Relaxed point defects in Ba3In2O6 (I4/mmm)

Each is one defect in a periodic cell, named by the atoms that it adds and removes. Nearby atoms may have rearranged, and its site needn't be the most stable one. Unless it was free, the lattice is the bulk crystal's, which may come from another functional.

One O vacancy (Ba27In18O53, charge +2), loosely relaxed in r2SCAN:
98
Lattice="12.6078 0 0 0 12.6078 0 6.3039 6.3039 10.8264" pbc="T T T"
Ba 4.188 8.408 0.009
Ba 8.419 8.408 0.012
O 4.255 2.1 1.814
O 8.351 2.105 1.833
O 1.903 4.068 1.771
O 10.703 4.065 1.769
O 6.302 4.206 1.786
O 4.156 6.247 1.814
O 8.45 6.247 1.817
O 12.606 6.312 1.769
O 12.607 10.501 1.774
O 4.156 10.567 1.815
O 8.449 10.565 1.816
O 6.306 12.607 1.788
O 1.902 12.745 1.771
O 10.698 12.742 1.768
O 2.102 8.406 1.894
O 6.301 8.406 1.852
O 10.503 8.406 1.893
In 6.301 2.103 2.233
In 2.073 6.275 2.206
In 6.302 6.287 2.178
In 10.532 6.275 2.204
In 2.074 10.537 2.204
In 6.303 10.524 2.179
In 10.531 10.537 2.207
In 2.27 2.102 2.273
In 10.339 2.1 2.275
Ba 4.185 8.404 3.937
Ba 8.415 8.406 3.935
Ba 4.244 4.253 4
Ba 8.36 4.258 3.999
Ba 12.611 8.407 3.953
Ba 4.248 12.562 4
Ba 8.358 12.554 3.999
Ba 12.606 4.247 4.057
Ba 12.608 12.565 4.057
O 6.303 6.234 4.259
O 10.513 6.234 4.274
O 14.705 6.231 4.276
O 6.3 10.576 4.26
O 10.51 10.576 4.277
O 14.709 10.58 4.275
O 6.297 14.71 4.305
O 10.704 14.706 4.284
O 14.527 14.71 4.284
O 4.192 4.184 6.532
O 8.416 4.179 6.531
O 4.256 8.408 6.515
O 8.36 8.407 6.514
O 12.609 8.404 6.532
O 4.191 12.627 6.534
O 8.417 12.635 6.532
O 12.613 4.221 6.585
O 12.612 12.592 6.585
Ba 6.305 6.321 6.852
Ba 10.513 6.295 6.873
Ba 14.707 6.303 6.876
Ba 6.309 10.491 6.853
Ba 10.514 10.518 6.877
Ba 14.702 10.511 6.875
Ba 6.298 14.712 6.877
Ba 10.529 14.711 6.889
Ba 14.694 14.71 6.889
In 8.403 8.405 8.593
In 12.611 8.406 8.611
In 16.816 8.405 8.593
In 8.416 12.621 8.606
In 16.801 12.62 8.608
In 8.416 16.8 8.606
In 16.801 16.8 8.606
In 12.61 12.608 8.66
In 12.61 16.812 8.66
O 8.415 6.3 8.963
O 12.61 6.314 9.048
O 16.804 6.3 8.961
O 10.501 8.406 8.98
O 14.719 8.407 8.987
O 8.414 10.512 8.963
O 16.806 10.512 8.963
O 6.305 12.61 8.991
O 10.508 12.613 9.037
O 14.711 12.611 9.039
O 8.405 14.711 9.037
O 12.611 14.711 9.041
O 16.81 14.711 9.037
O 6.304 16.811 8.992
O 10.508 16.809 9.033
O 14.711 16.811 9.037
O 6.306 8.404 9.096
O 12.611 10.499 9.052
Ba 6.304 6.225 10.686
Ba 6.305 10.586 10.686
Ba 10.506 6.312 10.799
Ba 14.712 6.314 10.801
Ba 10.504 10.5 10.798
Ba 14.715 10.497 10.803
Ba 6.304 14.71 10.822

One Ba vacancy (Ba26In18O54, charge -2), relaxed in r2SCAN:
98
Lattice="12.6078 0 0 0 12.6078 0 6.3039 6.3039 10.8264" pbc="T T T"
Ba 4.178 4.177 0.023
Ba 8.433 4.179 0.022
Ba 4.18 8.43 0.024
Ba 8.432 8.431 0.024
Ba 12.611 12.61 0.056
O 12.609 2.17 1.735
O 12.609 10.439 1.735
O 2.171 12.608 1.734
O 10.441 12.608 1.731
O 4.196 2.094 1.816
O 8.412 2.092 1.818
O 2.093 4.195 1.817
O 6.306 4.201 1.807
O 10.517 4.195 1.815
O 4.201 6.304 1.81
O 8.41 6.305 1.81
O 12.61 6.305 1.774
O 2.094 8.411 1.819
O 6.305 8.409 1.814
O 10.518 8.412 1.823
O 4.197 10.517 1.814
O 8.413 10.518 1.816
O 6.304 12.61 1.773
In 6.304 2.099 2.201
In 2.099 6.303 2.201
In 6.306 6.304 2.211
In 10.514 6.303 2.203
In 6.305 10.514 2.203
In 2.048 2.047 2.278
In 10.563 2.046 2.278
In 2.049 10.562 2.278
In 10.564 10.563 2.282
Ba 4.191 4.187 3.946
Ba 8.425 4.188 3.947
Ba 12.61 4.196 3.947
Ba 4.19 8.422 3.945
Ba 8.425 8.427 3.945
Ba 12.614 8.417 3.945
Ba 4.195 12.613 3.947
Ba 8.418 12.609 3.947
O 6.309 6.302 4.279
O 10.562 6.304 4.285
O 14.654 6.305 4.284
O 10.314 10.327 4.31
O 14.906 10.32 4.307
O 6.302 10.564 4.285
O 6.303 14.66 4.284
O 10.319 14.9 4.307
O 14.9 14.902 4.308
O 12.609 4.123 6.533
O 4.241 4.24 6.537
O 8.37 4.238 6.539
O 4.246 8.364 6.537
O 8.367 8.369 6.537
O 12.609 8.488 6.531
O 4.123 12.611 6.533
O 8.485 12.61 6.534
O 12.606 12.606 6.685
Ba 6.304 6.303 6.849
Ba 10.581 10.58 6.807
Ba 14.633 10.585 6.806
Ba 10.584 14.634 6.805
Ba 14.631 14.631 6.807
Ba 10.491 6.304 6.864
Ba 14.729 6.303 6.865
Ba 6.306 10.49 6.864
Ba 6.306 14.728 6.864
In 8.407 8.405 8.609
In 12.611 8.424 8.608
In 16.815 8.406 8.61
In 8.424 12.609 8.611
In 16.796 12.61 8.61
In 8.408 16.811 8.612
In 12.611 16.794 8.61
In 16.814 16.813 8.611
In 12.61 12.609 8.738
O 12.611 6.306 8.918
O 6.306 12.61 8.919
O 8.414 6.304 9.015
O 16.808 6.305 9.02
O 6.307 8.412 9.02
O 10.51 8.4 8.989
O 14.713 8.401 8.988
O 8.402 10.508 8.99
O 16.82 10.508 8.987
O 8.403 14.71 8.995
O 16.818 14.712 8.99
O 6.307 16.805 9.018
O 10.51 16.817 8.991
O 14.712 16.817 8.988
O 12.61 10.497 9.105
O 10.498 12.607 9.103
O 14.723 12.608 9.103
O 12.611 14.722 9.104
Ba 10.504 6.306 10.821
Ba 14.715 6.306 10.821
Ba 6.305 10.504 10.821
Ba 6.306 14.714 10.822

One In vacancy (Ba27In17O54, charge -3), relaxed in r2SCAN:
98
Lattice="12.6078 0 0 0 12.6078 0 6.3039 6.3039 10.8264" pbc="T T T"
Ba 12.606 0 0
O 4.2 2.102 1.804
O 8.403 2.103 1.799
O 2.101 4.201 1.8
O 6.299 4.208 1.795
O 10.502 4.201 1.797
O 4.207 6.302 1.801
O 8.398 6.302 1.795
O 2.101 8.405 1.803
O 6.3 8.399 1.798
O 10.503 8.405 1.801
O 4.2 10.506 1.8
O 8.403 10.506 1.797
O 12.605 2.108 1.857
O 12.606 6.302 1.863
O 12.605 10.501 1.854
O 2.104 12.607 1.856
O 6.3 12.608 1.865
O 10.497 12.607 1.855
In 2.109 2.112 2.23
In 6.302 2.113 2.179
In 10.493 2.112 2.228
In 2.11 6.303 2.18
In 6.303 6.303 2.193
In 10.494 6.303 2.178
In 2.11 10.495 2.229
In 6.302 10.495 2.179
In 10.492 10.495 2.229
Ba 12.605 12.609 3.91
Ba 4.199 4.198 3.959
Ba 8.403 4.196 3.956
Ba 12.603 4.209 3.982
Ba 4.197 8.409 3.955
Ba 8.405 8.411 3.955
Ba 12.601 8.395 3.98
Ba 4.2 12.607 3.983
Ba 8.399 12.605 3.981
O 6.304 6.302 4.262
O 10.465 6.301 4.26
O 14.74 6.301 4.262
O 6.303 10.474 4.261
O 10.48 10.478 4.315
O 14.727 10.477 4.314
O 6.303 14.738 4.261
O 10.477 14.733 4.313
O 14.731 14.736 4.315
O 12.603 12.606 6.397
O 4.314 4.314 6.502
O 8.298 4.316 6.501
O 12.605 4.357 6.535
O 4.317 8.29 6.498
O 8.297 8.292 6.5
O 12.607 8.25 6.535
O 4.367 12.611 6.534
O 8.25 12.61 6.535
Ba 6.304 6.304 6.843
Ba 10.476 6.306 6.841
Ba 14.74 6.307 6.842
Ba 6.305 10.472 6.841
Ba 6.307 14.747 6.842
Ba 10.706 10.714 7.031
Ba 14.506 10.717 7.029
Ba 10.71 14.506 7.028
Ba 14.502 14.501 7.028
In 12.607 8.326 8.628
In 8.388 8.389 8.58
In 16.828 8.388 8.578
In 8.326 12.608 8.629
In 16.885 12.609 8.627
In 8.388 16.827 8.58
In 16.828 16.827 8.58
In 12.606 16.886 8.629
O 10.459 8.357 8.958
O 14.756 8.357 8.954
O 12.607 10.325 9.027
O 8.355 10.46 8.954
O 16.858 10.46 8.952
O 10.325 12.608 9.033
O 14.887 12.607 9.027
O 8.357 14.755 8.959
O 16.858 14.756 8.959
O 12.607 14.888 9.027
O 10.459 16.859 8.958
O 14.755 16.859 8.953
O 8.379 6.304 9.067
O 16.837 6.304 9.068
O 6.304 8.379 9.067
O 6.304 16.838 9.068
O 12.605 6.302 9.181
O 6.301 12.607 9.179
Ba 10.557 10.558 10.717
Ba 14.655 10.558 10.716
Ba 10.558 14.658 10.718
Ba 14.653 14.656 10.716
Ba 10.465 6.304 10.825
Ba 14.747 6.304 10.822
Ba 18.909 10.466 10.824
Ba 6.302 14.749 10.825

One In vacancy (Ba27In17O54, charge -2, atomic moments summing to 0.9 μB), relaxed in r2SCAN:
98
Lattice="12.6078 0 0 0 12.6078 0 6.3039 6.3039 10.8264" pbc="T T T"
Ba 12.602 4.17 0.017
Ba 12.609 8.437 0.018
Ba 4.169 12.604 0.018
Ba 8.436 12.611 0.016
Ba 12.607 12.608 0.021
O 4.2 2.103 1.799
O 8.403 2.105 1.796
O 2.101 4.201 1.796
O 6.301 4.208 1.789
O 10.5 4.201 1.794
O 4.206 6.303 1.793
O 8.397 6.302 1.789
O 2.103 8.405 1.8
O 6.3 8.399 1.792
O 10.502 8.405 1.797
O 4.2 10.503 1.797
O 8.403 10.505 1.793
O 12.605 2.1 1.865
O 12.606 6.303 1.864
O 12.605 10.508 1.862
O 2.096 12.608 1.863
O 6.3 12.608 1.866
O 10.506 12.608 1.862
In 2.112 2.115 2.233
In 6.302 2.114 2.18
In 10.49 2.115 2.232
In 2.111 6.303 2.181
In 6.302 6.303 2.192
In 10.492 6.303 2.18
In 2.113 10.493 2.233
In 6.302 10.495 2.181
In 10.49 10.493 2.232
Ba 12.606 12.608 3.911
Ba 4.2 4.2 3.955
Ba 8.4 4.198 3.955
Ba 12.604 4.21 3.981
Ba 4.2 8.405 3.954
Ba 8.403 8.409 3.953
Ba 12.601 8.395 3.98
Ba 4.2 12.607 3.981
Ba 8.4 12.606 3.98
O 6.304 6.302 4.26
O 10.463 6.301 4.261
O 14.742 6.3 4.261
O 6.304 10.472 4.261
O 10.487 10.486 4.318
O 14.721 10.484 4.318
O 6.302 14.74 4.26
O 10.485 14.726 4.318
O 14.724 14.729 4.317
O 12.604 12.607 6.394
O 4.299 4.299 6.51
O 8.311 4.301 6.511
O 12.604 4.352 6.536
O 4.301 8.305 6.509
O 8.311 8.307 6.509
O 12.61 8.254 6.535
O 4.363 12.608 6.535
O 8.252 12.612 6.535
Ba 6.304 6.304 6.826
Ba 10.48 6.304 6.832
Ba 14.735 6.306 6.832
Ba 6.304 10.476 6.831
Ba 6.306 14.742 6.831
Ba 10.676 10.684 7.014
Ba 14.541 10.683 7.014
Ba 10.675 14.539 7.014
Ba 14.533 14.531 7.012
In 12.61 8.326 8.624
In 8.386 8.387 8.585
In 16.828 8.387 8.585
In 8.325 12.612 8.624
In 16.887 12.604 8.623
In 8.387 16.828 8.588
In 16.829 16.829 8.586
In 12.602 16.888 8.625
O 10.462 8.368 8.959
O 14.753 8.367 8.957
O 12.602 10.332 9.003
O 8.366 10.464 8.956
O 16.847 10.462 8.956
O 10.33 12.602 9.007
O 14.881 12.613 9.003
O 8.367 14.754 8.962
O 16.848 14.752 8.96
O 12.613 14.882 9.003
O 10.461 16.848 8.961
O 14.751 16.848 8.955
O 8.382 6.305 9.067
O 16.833 6.302 9.068
O 6.304 8.383 9.067
O 6.302 16.834 9.069
O 12.605 6.303 9.171
O 6.302 12.607 9.169
Ba 10.562 10.564 10.737
Ba 14.654 10.559 10.732
Ba 10.559 14.657 10.733
Ba 14.648 14.651 10.737

One interstitial O atom (Ba27In18O55, charge -2), loosely relaxed in r2SCAN:
100
Lattice="12.6078 0 0 0 12.6078 0 6.3039 6.3039 10.8264" pbc="T T T"
O 4.198 2.103 1.807
O 8.395 2.092 1.804
O 12.611 2.091 1.797
O 2.104 4.196 1.806
O 6.292 4.195 1.804
O 10.506 4.196 1.754
O 4.198 6.29 1.808
O 8.396 6.3 1.801
O 12.611 6.304 1.799
O 2.094 8.392 1.801
O 6.305 8.391 1.801
O 4.2 10.501 1.752
O 2.095 12.608 1.802
O 6.304 12.609 1.806
O 10.502 8.324 1.999
O 8.327 10.501 1.996
O 12.68 10.501 1.996
O 10.503 12.677 1.991
In 10.504 10.501 2.09
In 2.095 2.092 2.2
In 6.302 2.092 2.203
In 10.504 2.132 2.218
In 2.094 6.3 2.202
In 6.303 6.298 2.203
In 10.504 6.26 2.219
In 2.135 10.501 2.219
In 6.263 10.501 2.219
Ba 8.419 8.417 3.923
Ba 12.589 8.417 3.922
Ba 8.423 12.586 3.923
Ba 12.587 12.585 3.922
Ba 4.197 4.194 3.976
Ba 8.408 4.196 3.968
Ba 12.602 4.199 3.97
Ba 4.202 8.405 3.968
Ba 4.199 12.598 3.97
O 10.505 10.504 4.24
O 10.505 6.181 4.301
O 6.282 6.272 4.289
O 14.723 6.278 4.288
O 6.183 10.5 4.301
O 14.826 10.498 4.3
O 6.28 14.726 4.289
O 14.721 14.721 4.287
O 10.507 14.816 4.3
O 8.527 4.193 6.52
O 12.49 4.194 6.521
O 8.424 8.417 6.532
O 12.585 8.418 6.531
O 4.198 8.507 6.52
O 4.201 12.483 6.52
O 8.42 12.579 6.531
O 12.589 12.582 6.532
O 4.197 4.203 6.581
Ba 10.506 10.503 6.844
Ba 6.284 6.284 6.897
Ba 10.505 6.29 6.85
Ba 14.725 6.279 6.898
Ba 6.296 10.498 6.851
Ba 14.711 10.5 6.85
Ba 6.283 14.72 6.898
Ba 10.504 14.706 6.851
Ba 14.726 14.723 6.899
In 8.401 8.396 8.617
In 12.609 8.396 8.616
In 16.808 8.438 8.602
In 8.401 12.604 8.617
In 12.609 12.603 8.618
In 16.808 12.565 8.602
In 8.443 16.803 8.602
In 12.569 16.804 8.603
In 16.81 16.806 8.731
O 16.809 6.375 8.832
O 16.809 14.629 8.824
O 6.379 16.804 8.819
O 14.633 16.804 8.829
O 8.401 6.304 9.021
O 12.609 6.304 9.018
O 6.309 8.396 9.019
O 10.505 8.406 9.013
O 14.7 8.396 9.017
O 8.411 10.5 9.012
O 12.599 10.5 9.014
O 6.308 12.605 9.018
O 10.505 12.593 9.014
O 14.701 12.604 9.02
O 8.4 14.696 9.018
O 12.61 14.695 9.017
O 16.809 10.501 9.068
O 10.506 16.804 9.073
Ba 10.504 6.317 10.824
Ba 6.321 10.5 10.823
Ba 10.503 10.499 10.822
Ba 14.688 10.499 10.824
Ba 10.503 14.683 10.824
Ba 14.804 14.799 10.823
Ba 18.812 14.799 10.823
O 16.81 16.8 10.824
Ba 14.801 18.808 10.823
Ba 18.814 18.809 10.823

One interstitial Ba atom (Ba28In18O54, charge +2), loosely relaxed in r2SCAN:
100
Lattice="12.6078 0 0 0 12.6078 0 6.3039 6.3039 10.8264" pbc="T T T"
Ba 8.406 8.436 0.009
Ba 8.404 12.528 0.009
O 6.209 4.179 1.613
O 10.596 4.178 1.609
O 4.163 2.063 1.684
O 12.644 2.064 1.688
O 2.099 4.179 1.714
O 4.161 6.296 1.683
O 12.641 6.296 1.685
O 8.402 2.165 1.766
O 8.402 6.193 1.765
O 2.099 8.391 1.848
O 6.336 8.377 1.816
O 10.469 8.378 1.823
O 4.206 10.484 1.786
O 12.6 10.486 1.79
O 6.336 12.587 1.82
O 10.469 12.588 1.82
O 2.099 12.573 1.851
In 6.224 2.12 2.071
In 10.58 2.121 2.072
In 6.223 6.237 2.07
In 10.579 6.237 2.071
In 2.1 2.081 2.159
In 2.098 6.276 2.156
In 2.1 10.483 2.216
In 6.268 10.482 2.311
In 10.538 10.483 2.31
O 8.403 10.479 2.433
Ba 8.402 7.864 3.715
Ba 8.406 13.097 3.717
Ba 4.181 4.18 3.931
Ba 8.404 4.181 3.884
Ba 12.627 4.182 3.931
Ba 4.159 12.608 3.95
Ba 12.65 12.606 3.949
Ba 4.158 8.363 3.954
Ba 12.651 8.365 3.95
O 6.268 6.181 4.162
O 10.536 6.179 4.163
O 14.708 6.246 4.238
O 14.709 14.723 4.241
O 6.269 14.785 4.163
O 10.537 14.79 4.164
O 14.711 10.481 4.297
O 6.009 10.484 4.391
O 10.795 10.484 4.39
Ba 8.4 10.491 5.376
O 8.404 8.094 6.362
O 8.406 12.88 6.366
O 4.167 4.179 6.519
O 8.399 4.173 6.459
O 12.643 4.177 6.517
O 4.102 8.348 6.591
O 12.7 8.346 6.589
O 4.099 12.613 6.588
O 12.704 12.617 6.589
Ba 6.281 6.236 6.801
Ba 10.523 6.235 6.801
Ba 14.706 6.256 6.824
Ba 6.281 14.727 6.803
Ba 10.524 14.73 6.801
Ba 14.709 14.705 6.825
Ba 14.705 10.481 6.87
Ba 5.788 10.483 7.04
Ba 11.016 10.483 7.037
O 8.405 10.485 8.317
In 8.405 8.351 8.443
In 8.404 12.619 8.445
In 8.404 16.787 8.54
In 12.61 16.787 8.6
In 16.807 16.786 8.602
In 12.649 8.304 8.68
In 16.769 8.304 8.682
In 12.65 12.661 8.681
In 16.767 12.66 8.68
O 6.301 8.418 8.936
O 10.509 8.417 8.933
O 6.3 12.549 8.936
O 10.51 12.549 8.936
O 6.314 16.786 8.909
O 10.494 16.788 8.905
O 8.403 6.288 8.963
O 12.695 10.482 8.984
O 16.721 10.483 8.987
O 8.404 14.681 8.969
O 14.708 16.786 9.04
O 12.591 6.243 9.073
O 16.826 6.243 9.072
O 14.709 8.289 9.137
O 14.708 12.675 9.139
O 12.591 14.723 9.072
O 16.826 14.721 9.069
Ba 6.359 10.484 10.744
Ba 10.449 10.483 10.744
Ba 14.706 10.484 10.79
Ba 6.337 14.722 10.792
Ba 10.469 14.722 10.79
Ba 6.339 18.854 10.79
Ba 10.467 18.854 10.789

One interstitial In atom (Ba27In19O54, charge +3), loosely relaxed in r2SCAN:
100
Lattice="12.6078 0 0 0 12.6078 0 6.3039 6.3039 10.8264" pbc="T T T"
O 2.067 4.175 1.696
O 6.339 4.176 1.7
O 4.203 6.245 1.747
O 4.204 10.564 1.75
O 2.069 12.636 1.702
O 6.337 12.636 1.699
O 4.203 2.102 1.842
O 8.436 2.101 1.77
O 12.577 2.101 1.78
O 8.434 6.376 1.811
O 12.579 6.375 1.814
O 2.174 8.404 1.778
O 6.229 8.406 1.78
O 8.434 10.435 1.816
O 12.583 10.437 1.821
O 10.507 4.237 1.928
O 10.507 12.573 1.921
In 2.124 6.23 2.1
In 6.283 6.232 2.101
In 2.126 10.579 2.102
In 6.283 10.579 2.102
In 2.088 2.102 2.163
In 6.319 2.102 2.163
In 10.505 2.101 2.246
In 10.506 6.3 2.356
In 10.508 10.512 2.359
O 10.508 8.406 2.762
Ba 7.857 8.405 3.796
Ba 13.155 8.401 3.796
Ba 4.203 4.181 3.934
Ba 4.203 8.403 3.857
Ba 4.202 12.627 3.932
Ba 8.371 4.159 3.981
Ba 12.64 4.158 3.98
Ba 8.368 12.649 3.982
Ba 12.643 12.649 3.98
O 6.265 6.26 4.201
O 14.749 6.259 4.199
O 6.26 10.547 4.202
O 14.753 10.543 4.201
O 6.349 14.708 4.245
O 14.665 14.709 4.245
O 10.502 14.703 4.318
O 10.505 6.311 4.487
O 10.5 10.503 4.488
In 10.504 8.408 5.053
O 8.805 8.407 6.339
O 12.204 8.407 6.337
O 4.212 8.408 6.408
O 4.206 12.604 6.548
O 8.375 4.113 6.577
O 12.64 4.115 6.576
O 4.205 4.213 6.552
O 8.374 12.702 6.579
O 12.639 12.701 6.576
Ba 6.259 6.216 6.848
Ba 14.756 6.214 6.847
Ba 6.262 10.603 6.849
Ba 14.753 10.604 6.847
Ba 6.297 14.712 6.843
Ba 14.72 14.712 6.842
Ba 10.507 14.714 6.878
Ba 10.506 6.009 7.07
Ba 10.505 10.808 7.07
In 8.461 8.407 8.489
In 12.551 8.406 8.488
In 16.811 8.407 8.477
In 16.81 12.625 8.636
In 16.81 16.798 8.639
O 6.364 8.409 8.749
O 14.649 8.407 8.733
In 8.362 12.646 8.665
In 12.649 12.645 8.661
In 8.363 16.776 8.662
In 12.649 16.777 8.661
O 8.396 6.303 8.906
O 12.616 6.303 8.908
O 8.397 10.512 8.909
O 12.618 10.51 8.907
O 16.811 6.341 8.956
O 10.506 8.407 9.012
O 16.811 10.474 8.953
O 6.277 12.593 9.044
O 14.735 12.592 9.037
O 10.506 12.653 9.023
O 6.278 16.83 9.04
O 10.506 16.769 9.023
O 14.735 16.831 9.037
O 8.334 14.711 9.123
O 12.678 14.711 9.12
O 16.81 14.711 9.098
Ba 10.507 6.338 10.795
Ba 14.743 6.332 10.791
Ba 18.878 6.334 10.793
Ba 10.507 10.474 10.795
Ba 14.745 10.481 10.791
Ba 18.877 10.479 10.792
Ba 6.31 14.711 10.809
Ba 10.507 14.71 10.806
Ba 14.703 14.712 10.808

One interstitial In atom (Ba27In19O54, charge +1), loosely relaxed in r2SCAN:
100
Lattice="12.6078 0 0 0 12.6078 0 6.3039 6.3039 10.8264" pbc="T T T"
Ba 4.165 4.156 -0.001
O 10.391 8.401 1.586
O 8.412 10.385 1.598
O 12.592 2.077 1.73
O 4.172 6.27 1.75
O 2.079 12.594 1.734
O 8.442 2.136 1.811
O 6.274 4.167 1.759
O 10.529 4.255 1.787
O 12.628 6.372 1.797
O 2.145 8.436 1.817
O 4.255 10.53 1.802
O 6.38 12.621 1.79
O 4.194 2.069 1.866
O 2.074 4.188 1.857
O 8.345 6.231 1.932
O 6.231 8.347 1.926
O 12.658 10.48 2.05
O 10.484 12.657 2.097
In 2.08 2.079 2.172
In 6.314 2.101 2.197
In 10.533 2.161 2.249
In 2.107 6.308 2.197
In 10.504 6.335 2.166
In 2.158 10.529 2.245
In 6.339 10.501 2.168
In 6.22 6.219 2.288
In 10.595 10.594 2.429
Ba 4.156 4.153 3.918
Ba 8.425 4.202 3.956
Ba 12.614 4.225 3.972
Ba 4.2 8.419 3.955
Ba 8.381 8.381 3.958
Ba 12.651 8.374 3.982
Ba 4.232 12.615 3.97
Ba 8.368 12.649 3.983
Ba 12.69 12.684 3.971
O 10.567 6.421 4.245
O 6.428 10.563 4.247
O 6.184 6.2 4.339
O 14.722 6.358 4.272
O 14.866 10.586 4.315
O 14.633 14.636 4.259
O 6.383 14.698 4.273
O 10.573 14.892 4.317
O 10.346 10.286 4.393
O 4.032 3.997 6.434
O 8.568 4.282 6.506
O 12.687 8.396 6.545
O 4.275 8.58 6.505
O 12.489 12.504 6.485
O 8.428 12.67 6.544
O 12.737 4.268 6.573
O 8.334 8.328 6.558
O 4.263 12.729 6.571
Ba 10.536 6.313 6.847
Ba 14.682 6.351 6.833
Ba 6.318 10.534 6.848
Ba 6.35 14.68 6.836
Ba 6.386 6.377 6.853
Ba 10.461 10.46 6.908
Ba 14.732 10.504 6.866
Ba 10.512 14.729 6.865
Ba 14.689 14.687 6.859
In 16.897 16.894 8.4
In 12.523 12.523 8.536
In 8.385 8.381 8.645
In 12.619 8.404 8.621
In 16.837 8.461 8.573
In 8.412 12.613 8.62
In 8.464 16.836 8.575
O 16.785 6.35 8.741
In 16.81 12.638 8.65
In 12.643 16.807 8.651
O 6.354 16.781 8.758
O 14.649 12.532 8.886
O 12.535 14.65 8.89
O 12.683 6.318 9.033
O 10.499 8.371 8.956
O 14.745 8.443 9.01
O 8.379 10.493 8.958
O 16.835 10.558 9.024
O 6.325 12.678 9.019
O 8.449 14.741 9.003
O 10.56 16.837 9.02
O 8.383 6.289 9.093
O 6.29 8.382 9.085
O 12.578 10.47 9.06
O 10.475 12.574 9.078
O 16.693 14.702 9.235
O 14.713 16.687 9.231
Ba 10.528 6.308 10.825
Ba 14.698 6.442 10.821
Ba 6.311 10.524 10.822
Ba 14.72 10.466 10.823
Ba 14.236 14.232 10.822
Ba 6.452 14.691 10.823
Ba 10.47 14.723 10.823
In 16.252 16.239 10.825
Ba 18.874 18.87 10.822

One interstitial In atom (Ba27In19O54, charge +2, atomic moments summing to 0.8 μB), loosely relaxed in r2SCAN:
100
Lattice="12.6078 0 0 0 12.6078 0 6.3039 6.3039 10.8264" pbc="T T T"
In 9.865 9.847 0
O 10.401 8.435 1.561
O 8.453 10.394 1.568
O 12.593 2.081 1.738
O 2.081 12.595 1.738
O 8.439 2.14 1.819
O 6.281 4.173 1.768
O 10.528 4.25 1.794
O 4.178 6.28 1.76
O 12.617 6.375 1.803
O 2.145 8.434 1.825
O 4.251 10.529 1.81
O 6.384 12.609 1.797
O 4.2 2.069 1.865
O 2.076 4.194 1.856
O 8.357 6.237 1.942
O 6.239 8.36 1.935
O 12.632 10.473 1.969
O 10.475 12.634 2.012
In 2.084 2.083 2.168
In 6.313 2.101 2.2
In 10.532 2.152 2.237
In 2.106 6.308 2.201
In 10.507 6.33 2.171
In 2.148 10.53 2.231
In 6.337 10.504 2.173
In 6.221 6.22 2.306
In 10.598 10.597 2.442
Ba 4.155 4.155 3.915
Ba 8.422 4.197 3.958
Ba 12.62 4.223 3.971
Ba 4.199 8.421 3.957
Ba 8.38 8.377 3.984
Ba 12.653 8.37 3.993
Ba 4.223 12.614 3.966
Ba 8.37 12.663 3.993
Ba 12.696 12.692 3.966
O 10.562 6.437 4.243
O 6.458 10.56 4.245
O 6.198 6.213 4.349
O 14.715 6.362 4.273
O 14.822 10.579 4.3
O 14.636 14.634 4.253
O 6.381 14.691 4.273
O 10.569 14.851 4.306
O 10.347 10.289 4.398
O 4.036 3.997 6.427
O 8.528 4.28 6.518
O 12.69 8.389 6.547
O 4.27 8.541 6.516
O 12.502 12.518 6.471
O 8.416 12.673 6.544
O 12.763 4.263 6.577
O 8.335 8.328 6.565
O 4.263 12.752 6.573
Ba 14.682 6.359 6.825
Ba 6.358 14.682 6.827
Ba 14.688 14.684 6.836
Ba 10.533 6.317 6.852
Ba 6.394 6.387 6.855
Ba 6.319 10.53 6.85
Ba 10.462 10.46 6.907
Ba 14.733 10.503 6.862
Ba 10.506 14.726 6.864
In 16.902 16.901 8.386
In 12.524 12.525 8.513
In 8.391 8.386 8.649
In 12.619 8.405 8.619
In 16.838 8.454 8.585
In 8.412 12.613 8.617
In 16.813 12.634 8.645
In 8.455 16.836 8.587
In 12.642 16.811 8.648
O 16.78 6.33 8.825
O 6.33 16.777 8.845
O 14.661 12.541 8.875
O 12.544 14.664 8.88
O 12.691 6.307 9.029
O 10.506 8.374 8.958
O 14.743 8.445 9.003
O 8.382 10.499 8.958
O 12.586 10.479 9.049
O 16.835 10.554 9.018
O 6.313 12.682 9.013
O 8.45 14.74 8.996
O 10.556 16.835 9.011
O 8.387 6.291 9.085
O 6.292 8.387 9.074
O 10.482 12.585 9.067
O 16.704 14.739 9.262
O 14.754 16.697 9.262
Ba 10.527 6.306 10.824
Ba 14.701 6.462 10.824
Ba 6.31 10.522 10.822
Ba 10.478 10.473 10.824
Ba 14.724 10.457 10.823
Ba 14.181 14.176 10.823
Ba 6.472 14.69 10.824
Ba 10.461 14.724 10.824
Ba 18.885 18.884 10.822
